Cubic KVH3 from first principles

The formula and the starting structure were drawn at random, so another structure may well be more stable.

Method
Structure relaxed by PBE in the program Quantum ESPRESSO. Also run on that structure: the hybrid HSE06 (VASP) and r2SCAN (VASP). Relaxed separately: the machine-learned potential PET-OMat-S.

Computing times, on virtual CPUs of a shared server
Method | k-points | One run
PBE (Quantum ESPRESSO) | 7×7×7 | 3.1 min on 2 CPUs
r2SCAN (VASP) | 7×7×7 | not given
HSE06 (VASP) | 4×4×4 | not given
PET-OMat-S | n/a | under 1 s on 1 CPU
One run is the wall time to compute the 10-atom cell from scratch, at fixed geometry with those k-points, plus any analysis of its bands, orbitals and charges, which differs between methods.

Bulk KVH3 was computed with one antiparallel order, which can lower its symmetry. At its relaxed geometry under PBE, the parallel order ends about 150 meV per magnetic atom higher, and no other order was tried.

Structure
The crystal is cubic (Pm-3m). Its 10-atom cell in fractional coordinates:
a, b, c = 5.497, 5.497, 5.497 Å; α, β, γ = 60°, 60°, 60°
H 0 0 0.5
H 0 0.5 0
H 0.5 0 0
H 0.5 0.5 0
H 0.5 0 0.5
H 0 0.5 0.5
K 0 0 0
K 0.5 0.5 0.5
V 0.25 0.25 0.25
V 0.75 0.75 0.75

V has 6 H at 1.94 Å.

Stability
At 0 K, PET-OMat-S finds no imaginary vibration in a supercell of 80 atoms.

Properties
Band gap (eV): PBE gives 1.53, HSE06 gives 4.22, r2SCAN gives 2.49
Formation energy (eV/atom): PBE gives −0.053, PET-OMat-S gives −0.025
Volume per atom (Å³): PBE gives 11.74, PET-OMat-S gives 12.08
Bulk modulus (GPa): PET-OMat-S gives 48

In PBE the gap is direct; the valence edge is mainly V d; the conduction edge is mainly V d. PBE in the program GPAW has no result, as it failed a test of convergence.